Relaxed surfaces of AlP (F-43m)

Miller indices refer to the conventional cell with roughly a = 5.5 Å. A slab's termination, or an adsorbate's site, needn't be the most stable one. Unless it was free, the lattice is the bulk crystal's, which may come from another functional.

A (110) slab (4 Al and 4 P atoms), relaxed in RPBE:
8
Lattice="3.9204 0 0 0 5.5443 0 0 0 19.8006" pbc="T T F"
P 1.96 1.383 6.771
Al 0 0.277 7.445
Al 1.96 2.63 8.803
P 0 4.026 8.969
P 1.96 1.254 10.832
Al 0 5.403 10.998
Al 1.96 3.049 12.356
P 0 4.155 13.03

A (110) slab with H added as an adsorbate (8 Al, 1 H and 8 P atoms), relaxed in RPBE with the first 8 atoms held:
17
Lattice="3.9204 5.5443 0 -3.9204 5.5443 0 0 0 19.8006" pbc="T T F"
P -1.96 6.927 5.521
P 1.96 6.927 5.521
Al 0 0.277 6.195
Al 0 5.821 6.195
Al -1.96 8.175 7.553
Al 1.96 8.175 7.553
P 0 4.026 7.719
P 0 9.57 7.719
P -1.95 6.811 9.575
P 1.952 6.805 9.575
Al 0.004 10.978 9.654
Al -0.001 5.361 9.773
Al -1.78 3.139 10.946
Al 1.781 3.154 10.937
P 0.003 9.48 11.587
P -0.002 4.236 11.921
H 0.013 10.391 12.677

A (110) slab with H added as an adsorbate (8 Al, 1 H and 8 P atoms, net moment 1 μB), relaxed in RPBE with the first 8 atoms held:
17
Lattice="3.9204 5.5443 0 -3.9204 5.5443 0 0 0 19.8006" pbc="T T F"
P -1.96 6.927 5.521
P 1.96 6.927 5.521
Al 0 0.277 6.195
Al 0 5.821 6.195
Al -1.96 8.175 7.553
Al 1.96 8.175 7.553
P 0 4.026 7.719
P 0 9.57 7.719
P 1.942 6.789 9.579
P -1.946 6.859 9.597
Al 0.022 11.015 9.663
Al -0.04 5.379 9.764
Al -1.831 3.013 11.131
P -0.063 9.434 11.442
Al 1.755 2.62 11.653
P -0.013 4.212 11.832
H -2.079 7.202 12.925
